Relaxed surfaces of SnPo (Fm-3m)

Miller indices refer to the conventional cell with roughly a = 6.5 Å. A slab's termination, or an adsorbate's site, needn't be the most stable one. Unless it was free, the lattice is the bulk crystal's, which may come from another functional.

A (111) slab (8 Po and 8 Sn atoms), relaxed in r2SCAN+rVV10 with the first 6 atoms held:
16
Lattice="4.5687 0 0 0 7.9132 0 0 0 29.2213" pbc="T T F"
Po 0 0 12.745
Po 2.284 3.957 12.745
Sn 2.284 1.319 14.611
Sn 0 5.275 14.611
Po 0 2.638 16.476
Po 2.284 6.594 16.476
Sn 0 7.838 7.527
Po 0 5.207 8.924
Po 2.284 1.386 8.956
Sn 2.284 6.519 10.624
Sn 0 2.598 11.098
Sn 2.284 3.996 18.124
Sn 0 0.075 18.598
Po 2.284 1.387 20.297
Po 0 5.208 20.265
Sn 2.284 6.67 21.694

A (111) slab (4 Po and 4 Sn atoms), relaxed in r2SCAN+rVV10 with the first 4 atoms held:
8
Lattice="4.5687 0 0 -2.2844 3.9566 0 0 0 27.3562" pbc="T T F"
Po 2.284 1.319 10.88
Sn 0 2.638 12.745
Po 0 0 14.611
Sn 2.284 1.319 16.476
Po 0 2.638 7.092
Sn 0 0 8.676
Po 0 2.638 18.694
Sn 0 0 20.323

A (100) slab (5 Po and 5 Sn atoms), relaxed in r2SCAN+rVV10:
10
Lattice="4.5687 0 0 0 4.5687 0 0 0 27.2222" pbc="T T F"
Po 2.284 2.284 7.144
Sn 0 0 7.326
Sn 2.284 2.284 10.265
Po 0 0 10.378
Sn 0 0 13.611
Po 2.284 2.284 13.611
Po 0 0 16.844
Sn 2.284 2.284 16.958
Sn 0 0 19.896
Po 2.284 2.284 20.079

A (210) slab (11 Po and 11 Sn atoms), relaxed in r2SCAN+rVV10:
22
Lattice="6.4611 0 0 -3.2306 7.2238 0 0 0 28.7475" pbc="T T F"
Po 0 7.119 7.122
Sn 0 0.024 7.434
Po 0 2.849 8.513
Sn 3.231 2.578 8.569
Sn 0 5.868 9.906
Po 3.231 5.741 10.051
Sn 0 1.44 11.359
Po 3.231 1.465 11.453
Po 0 4.345 12.911
Sn 3.231 4.337 13.085
Po 0 0 14.374
Sn 3.231 0 14.374
Sn 0 2.887 15.662
Po 3.231 2.879 15.837
Po 0 5.759 17.295
Sn 3.231 5.784 17.388
Po 0 1.483 18.697
Sn 3.231 1.356 18.842
Po 3.231 4.374 20.235
Sn 0 4.646 20.179
Sn 3.231 7.2 21.314
Po 3.231 0.105 21.625

A (221) slab (15 Po and 15 Sn atoms), relaxed in r2SCAN+rVV10:
30
Lattice="4.5687 0 0 0 13.7061 0 0 0 29.3759" pbc="T T F"
Po 2.284 6.998 7.082
Sn 0 13.665 7.448
Po 0 10.762 8.09
Sn 2.284 4.24 8.167
Sn 0 7.598 9.047
Po 2.284 0.805 9.31
Sn 2.284 11.423 10.143
Po 0 4.571 10.246
Po 2.284 8.348 11.432
Sn 0 1.438 11.706
Sn 2.284 5.447 12.529
Po 0 12.183 12.527
Sn 0 9.145 13.403
Po 2.284 2.358 13.627
Po 0 6.092 14.688
Sn 2.284 12.945 14.688
Po 2.284 9.826 15.748
Sn 0 3.038 15.973
Po 0 0 16.849
Sn 2.284 6.736 16.847
Sn 0 10.745 17.67
Po 2.284 3.835 17.944
Po 0 7.612 19.13
Sn 2.284 0.76 19.233
Po 2.284 11.378 20.066
Sn 0 4.585 20.329
Sn 2.284 7.944 21.209
Po 0 1.421 21.285
Sn 0 12.224 21.928
Po 2.284 5.185 22.294

A (110) slab (14 Po and 14 Sn atoms), relaxed in r2SCAN+rVV10:
28
Lattice="6.4611 0 0 0 9.1374 0 0 0 30.2905" pbc="T T F"
Po 3.231 9.1 7.095
Sn 0 0.024 7.482
Sn 3.231 1.993 9.348
Po 0 6.742 9.33
Po 0 2.306 9.405
Sn 3.231 7.109 9.392
Sn 0 9.029 11.488
Po 3.231 0.004 11.702
Po 3.231 4.54 11.694
Sn 0 4.697 11.892
Po 0 2.242 13.944
Sn 3.231 6.653 13.93
Po 0 6.886 14.028
Sn 3.231 2.457 14.056
Sn 0 4.396 16.234
Po 3.231 4.611 16.347
Po 3.231 9.104 16.263
Sn 0 0.2 16.361
Sn 3.231 2.157 18.398
Po 0 2.313 18.596
Po 0 6.849 18.588
Sn 3.231 6.961 18.802
Po 3.231 4.547 20.885
Sn 0 4.86 20.942
Sn 0 8.881 20.898
Po 3.231 0.111 20.96
Sn 3.231 6.829 22.809
Po 0 6.891 23.196

A (211) slab (12 Po and 12 Sn atoms), relaxed in r2SCAN+rVV10 with the first 8 atoms held:
24
Lattice="4.5687 0 0 0 11.191 0 0 0 28.8076" pbc="T T F"
Po 0 1.865 12.425
Sn 0 7.461 12.425
Sn 2.284 3.73 13.744
Po 2.284 9.326 13.744
Sn 0 0 15.063
Po 0 5.595 15.063
Po 2.284 1.865 16.382
Sn 2.284 7.461 16.382
Po 0 5.379 7.068
Sn 0 11.143 7.435
Sn 2.284 7.082 8.185
Po 2.284 1.79 8.326
Sn 0 3.833 9.689
Po 0 9.286 9.783
Po 2.284 5.633 10.965
Sn 2.284 11.167 10.985
Sn 0 3.754 17.822
Po 0 9.288 17.842
Po 2.284 5.635 19.025
Sn 2.284 11.088 19.119
Po 0 1.94 20.481
Sn 0 7.839 20.623
Sn 2.284 3.778 21.373
Po 2.284 9.542 21.739

A (311) slab (16 Po and 16 Sn atoms), relaxed in r2SCAN+rVV10 with the first 14 atoms held:
32
Lattice="7.9132 0 0 2.6377 8.7484 0 0 0 29.8848" pbc="T T F"
Po 3.957 3.579 12.02
Po 5.275 7.953 12.02
Sn 5.275 0.795 12.994
Sn 6.594 5.17 12.994
Po 7.913 2.386 13.968
Po 9.232 6.76 13.968
Sn 2.638 3.977 14.942
Sn 3.957 8.351 14.942
Po 3.957 1.193 15.916
Po 5.275 5.567 15.916
Sn 6.594 2.784 16.891
Sn 7.913 7.158 16.891
Po 0 0 17.865
Po 1.319 4.374 17.865
Sn 2.815 8.726 7.447
Po 2.578 1.634 8.111
Po 3.822 5.963 8.13
Sn 6.255 7.628 9.105
Sn 5.321 3.274 9.336
Po 6.551 0.392 10.042
Po 7.894 4.805 10.054
Sn 1.245 2.075 10.892
Sn 2.628 6.364 11.006
Sn 3.966 5.963 18.878
Sn 2.711 1.504 18.993
Po 5.318 3.186 19.843
Po 6.613 7.523 19.83
Sn 6.549 0.305 20.549
Sn 8.253 4.7 20.78
Po 1.379 1.945 21.774
Po 2.772 6.364 21.755
Sn 3.78 3.602 22.438

A (331) slab (22 Po and 22 Sn atoms), relaxed in r2SCAN+rVV10:
44
Lattice="4.5687 0 0 0 19.9145 0 0 0 30.6051" pbc="T T F"
Po 0 3.282 7.088
Sn 0 0.439 7.959
Sn 2.284 9.912 8.19
Po 2.284 6.948 8.507
Po 0 16.861 8.566
Sn 2.284 3.749 9.081
Sn 0 13.995 9.42
Po 2.284 0.626 10.047
Po 0 10.516 10.135
Sn 0 7.357 10.632
Sn 2.284 17.313 10.61
Po 2.284 14.138 11.501
Po 0 4.161 11.568
Sn 0 1.154 12.408
Sn 2.284 10.936 12.599
Po 2.284 7.871 13.068
Po 0 17.876 13.071
Sn 2.284 4.788 13.597
Sn 0 14.879 13.812
Po 2.284 1.605 14.591
Po 0 11.612 14.587
Sn 0 8.385 15.303
Sn 2.284 18.342 15.303
Po 0 5.158 16.018
Po 2.284 15.166 16.014
Sn 0 1.891 16.793
Sn 2.284 11.982 17.008
Po 2.284 8.899 17.537
Po 0 18.809 17.534
Sn 2.284 5.834 18.006
Sn 0 15.616 18.197
Po 0 12.61 19.037
Po 2.284 2.632 19.104
Sn 0 9.413 19.973
Sn 2.284 19.371 19.996
Po 0 6.254 20.47
Po 2.284 16.144 20.559
Sn 0 2.776 21.185
Sn 2.284 13.021 21.524
Po 0 19.823 22.039
Po 2.284 9.822 22.098
Sn 2.284 6.858 22.416
Sn 0 16.331 22.646
Po 0 13.488 23.517
